Relaxed structures: P42/mnm RuIn3(100) on Fm-3m SrO(100)

1 cell of RuIn3(100) on 4 of SrO(100), with [001] along [011]; the film is strained by +3.9% and +0.0% in the plane and −1.8% along its normal. The learned potential PET-MAD placed the film on the substrate, for up to three pairs of terminations. DFT then relaxed up to 6 Å on each side of the interface, with the rest of the substrate held and the rest of the film rigid, and the same atoms of each slab alone.

The interface (42 In, 28 O, 14 Ru and 28 Sr atoms), relaxed in r2SCAN+rVV10:
112
Lattice="7.2816 0 0 0 7.2816 0 0 0 56" pbc="T T F"
Sr 0 0 7.45
Sr 3.64 0 7.45
O 1.819 1.816 7.521
O 5.46 1.816 7.521
Sr 0 3.641 7.45
Sr 3.64 3.641 7.45
O 1.819 5.457 7.521
O 5.46 5.457 7.521
O 3.639 0.001 10.001
O 7.28 0.001 10.001
Sr 1.821 1.822 10
Sr 5.462 1.822 10
O 3.639 3.642 10.001
O 7.28 3.642 10.001
Sr 1.821 5.463 10
Sr 5.462 5.463 10
Sr 0 0 12.582
Sr 3.641 0 12.582
O 1.82 1.82 12.582
O 5.461 1.82 12.582
Sr 0 3.641 12.582
Sr 3.641 3.641 12.582
O 1.82 5.461 12.582
O 5.461 5.461 12.582
O 0 0 15.156
O 3.641 0 15.156
Sr 1.82 1.82 15.156
Sr 5.461 1.82 15.156
O 0 3.641 15.156
O 3.641 3.641 15.156
Sr 1.82 5.461 15.156
Sr 5.461 5.461 15.156
Sr 0 0 17.73
Sr 3.641 0 17.73
O 1.82 1.82 17.73
O 5.461 1.82 17.73
Sr 0 3.641 17.73
Sr 3.641 3.641 17.73
O 1.82 5.461 17.73
O 5.461 5.461 17.73
O 3.646 0.009 20.348
O 7.26 0.015 20.306
Sr 1.82 1.823 20.294
Sr 5.453 1.825 20.335
O 3.647 3.63 20.294
O 7.269 3.631 20.349
Sr 1.819 5.46 20.251
Sr 5.451 5.456 20.305
O 1.814 5.459 22.628
O 1.843 1.845 22.845
O 5.434 1.849 22.893
Sr 0.075 3.688 22.877
Sr 3.582 3.656 22.907
O 5.425 5.422 22.861
Sr 3.552 7.238 22.885
Sr 0.033 7.258 22.883
In 5.354 5.327 25.15
In 5.518 1.828 25.254
In 1.914 1.915 25.36
Ru 0.083 7.23 25.804
In 2.22 5.692 26.406
Ru 3.797 3.456 26.558
In 6.201 5.931 27.72
In 3.696 0.983 27.776
In 0.229 1.417 27.881
In 2.066 3.737 28.843
In 5.325 3.438 28.911
Ru 3.809 5.875 28.931
In 1.867 0.012 30.27
In 5.66 0.083 30.283
Ru 0.153 2.352 30.278
In 0.147 4.83 31.323
In 3.779 4.83 31.327
Ru 0.125 0.018 32.376
In 1.89 2.291 32.376
In 5.697 2.37 32.376
Ru 3.765 3.657 33.716
In 5.535 5.935 33.718
In 2.062 6.017 33.716
In 0.137 1.188 34.766
In 3.787 1.191 34.773
In 2.024 3.718 35.811
In 5.505 3.659 35.823
Ru 3.795 5.994 35.815
In 1.867 0.012 37.151
In 5.66 0.083 37.164
Ru 0.153 2.352 37.159
In 0.147 4.83 38.205
In 3.779 4.83 38.208
Ru 0.125 0.018 39.258
In 1.89 2.291 39.257
In 5.697 2.37 39.257
Ru 3.765 3.657 40.597
In 5.535 5.935 40.599
In 2.062 6.017 40.597
In 0.137 1.188 41.648
In 3.787 1.191 41.655
In 2.024 3.718 42.692
In 5.505 3.659 42.704
Ru 3.795 5.994 42.696
In 1.906 0.065 44.046
In 5.673 0.065 44.044
Ru 0.142 2.341 44.027
In 3.797 4.826 45.024
In 0.147 4.787 45.085
Ru 0.148 7.257 46.078
In 1.801 2.27 46.321
In 5.774 2.271 46.325
Ru 3.788 3.811 47.332
In 2.035 5.921 47.449
In 5.544 5.913 47.455
In 3.781 1.438 48.525

The strained slab of P42/mnm RuIn3(100) alone (42 In and 14 Ru atoms), relaxed in r2SCAN+rVV10:
56
Lattice="7.2816 0 0 0 7.2816 0 0 0 38.4" pbc="T T F"
In 0.094 4.99 7.237
Ru 0.108 0.217 8.296
In 1.861 2.313 8.271
In 5.64 2.314 8.273
In 2.084 5.947 9.387
In 5.414 5.954 9.399
Ru 3.749 3.652 9.586
In 0.11 1.169 10.65
In 3.744 1.183 10.633
In 1.997 3.753 11.642
In 5.503 3.759 11.643
Ru 3.746 5.992 11.635
In 1.827 0.021 12.975
In 5.621 0.092 12.988
Ru 0.113 2.361 12.983
In 0.107 4.839 14.029
In 3.74 4.839 14.032
Ru 0.086 0.027 15.082
In 1.85 2.3 15.081
In 5.658 2.379 15.081
Ru 3.726 3.666 16.421
In 5.495 5.944 16.424
In 2.023 6.026 16.421
In 0.097 1.197 17.471
In 3.748 1.2 17.479
In 1.984 3.727 18.516
In 5.466 3.668 18.529
Ru 3.756 6.003 18.52
In 1.827 0.021 19.856
In 5.621 0.092 19.869
Ru 0.113 2.361 19.864
In 0.107 4.839 20.91
In 3.74 4.839 20.913
Ru 0.086 0.027 21.963
In 1.85 2.3 21.962
In 5.658 2.379 21.963
Ru 3.726 3.666 23.302
In 5.495 5.944 23.305
In 2.023 6.026 23.303
In 0.097 1.197 24.353
In 3.748 1.2 24.36
In 1.984 3.727 25.397
In 5.466 3.668 25.41
Ru 3.756 6.003 25.401
In 5.634 0.074 26.75
Ru 0.102 2.35 26.732
In 1.866 0.074 26.751
In 3.757 4.835 27.729
In 0.108 4.796 27.79
Ru 0.108 7.266 28.783
In 1.762 2.28 29.026
In 5.734 2.28 29.03
Ru 3.748 3.82 30.037
In 1.996 5.93 30.154
In 5.504 5.923 30.16
In 3.741 1.447 31.231
